Relaxed structures: Fm-3m Rb2PtCl6(111) on Fd-3m Ge(111)

1 cell of Rb2PtCl6(111) on 3 of Ge(111), with [1-10] along [1-21]; the film is strained by −0.4% and −0.4% in the plane and +0.4% along its normal. The learned potential PET-MAD placed the film on the substrate, for up to three pairs of terminations. DFT then relaxed up to 6 Å on each side of the interface, with the rest of the substrate held and the rest of the film rigid, and the same atoms of each slab alone.

The interface (24 Cl, 42 Ge, 3 H, 4 Pt and 8 Rb atoms), relaxed in r2SCAN+rVV10:
81
Lattice="0 6.9296 0 -6.0012 -3.4648 0 0 0 60.48" pbc="T T F"
H -5.991 1.156 7.865
H -1.99 1.156 7.865
H -3.99 4.621 7.865
Ge -5.992 1.157 9.406
Ge -1.992 1.157 9.406
Ge -3.992 4.622 9.406
Ge -5.993 -1.153 10.186
Ge -3.993 2.312 10.186
Ge -1.992 5.776 10.186
Ge -5.994 -1.154 12.631
Ge -3.993 2.311 12.631
Ge -1.993 5.775 12.631
Ge -3.994 0.001 13.453
Ge -5.994 3.465 13.453
Ge -1.993 3.465 13.453
Ge -4.001 0 15.902
Ge 0 0 15.902
Ge -2 3.465 15.902
Ge -4.001 -2.31 16.719
Ge -2 1.155 16.719
Ge 0 4.62 16.719
Ge -4.001 -2.31 19.169
Ge -2 1.155 19.169
Ge 0 4.62 19.169
Ge -2 -1.155 19.985
Ge -4.001 2.31 19.985
Ge 0 2.31 19.985
Ge -2 -1.155 22.435
Ge -4.001 2.31 22.435
Ge 0 2.31 22.435
Ge -4.001 0 23.252
Ge 0 0 23.252
Ge -2 3.465 23.252
Ge -4.017 0.008 25.697
Ge -5.999 3.434 25.707
Ge -1.99 3.479 25.712
Ge -4.021 -2.299 26.499
Ge -1.999 1.157 26.468
Ge -5.999 1.14 26.627
Ge -3.921 -2.239 28.947
Ge -2.031 1.027 28.898
Ge -0.083 4.665 29.145
Ge -3.953 2.353 29.64
Ge -0.057 2.243 29.681
Ge -2.041 -1.121 30.083
Cl -3.452 2.632 31.818
Cl -0.189 1.557 32.023
Cl -0.303 4.758 32.752
Rb -3.358 -0.772 33.072
Pt -1.105 2.905 33.852
Cl -1.98 1.101 35.025
Cl -2.182 4.251 35.378
Cl -5.128 -0.785 35.558
Rb -5.166 2.643 35.627
Rb -1.127 2.665 38.324
Cl -4.178 1.016 38.407
Cl -4.173 4.31 38.405
Cl -1.03 6.133 38.405
Pt -5.128 2.665 39.754
Cl -0.074 0.851 41.102
Cl -3.225 2.659 41.102
Cl -0.08 4.482 41.101
Rb -3.128 -0.801 41.183
Rb -5.127 2.665 44.026
Cl -5.031 -0.796 44.106
Cl -2.173 0.845 44.106
Cl -2.178 4.481 44.108
Pt -3.128 -0.799 45.455
Cl -4.075 0.851 46.803
Cl -4.08 4.482 46.802
Cl -1.225 6.123 46.803
Rb -1.127 2.664 46.884
Rb -3.123 -0.799 49.723
Cl -0.179 1.025 49.827
Cl -3.02 2.664 49.826
Cl -0.176 4.304 49.824
Pt -1.125 2.666 51.197
Rb -5.13 2.664 52.442
Cl -5.218 -0.801 52.542
Cl -2.084 1.013 52.539
Cl -2.079 4.321 52.539

The strained slab of Fm-3m Rb2PtCl6(111) alone (24 Cl, 4 Pt and 8 Rb atoms), relaxed in r2SCAN+rVV10:
36
Lattice="0 6.9296 0 -6.0012 -3.4648 0 0 0 33.6" pbc="T T F"
Cl -0.234 1.003 6.891
Cl -3.097 2.656 6.892
Cl -0.233 4.309 6.893
Rb -3.189 -0.81 6.971
Pt -1.188 2.655 8.227
Cl -5.293 -0.811 9.592
Cl -2.136 1.013 9.592
Cl -2.136 4.296 9.594
Rb -5.19 2.654 9.676
Rb -1.19 2.652 12.521
Cl -4.242 1.004 12.604
Cl -4.237 4.298 12.602
Cl -1.094 6.121 12.602
Pt -5.192 2.653 13.951
Cl -0.138 0.839 15.299
Cl -3.289 2.646 15.299
Cl -0.144 4.469 15.298
Rb -3.192 -0.813 15.38
Rb -5.191 2.652 18.223
Cl -5.094 -0.809 18.303
Cl -2.236 0.833 18.303
Cl -2.242 4.468 18.305
Pt -3.192 -0.812 19.652
Cl -4.139 0.838 21
Cl -4.144 4.469 20.999
Cl -1.288 6.111 21
Rb -1.191 2.651 21.081
Rb -3.187 -0.811 23.92
Cl -0.243 1.013 24.024
Cl -3.084 2.652 24.023
Cl -0.24 4.292 24.021
Pt -1.189 2.654 25.394
Rb -5.194 2.651 26.639
Cl -5.282 -0.814 26.739
Cl -2.147 1 26.736
Cl -2.143 4.309 26.736
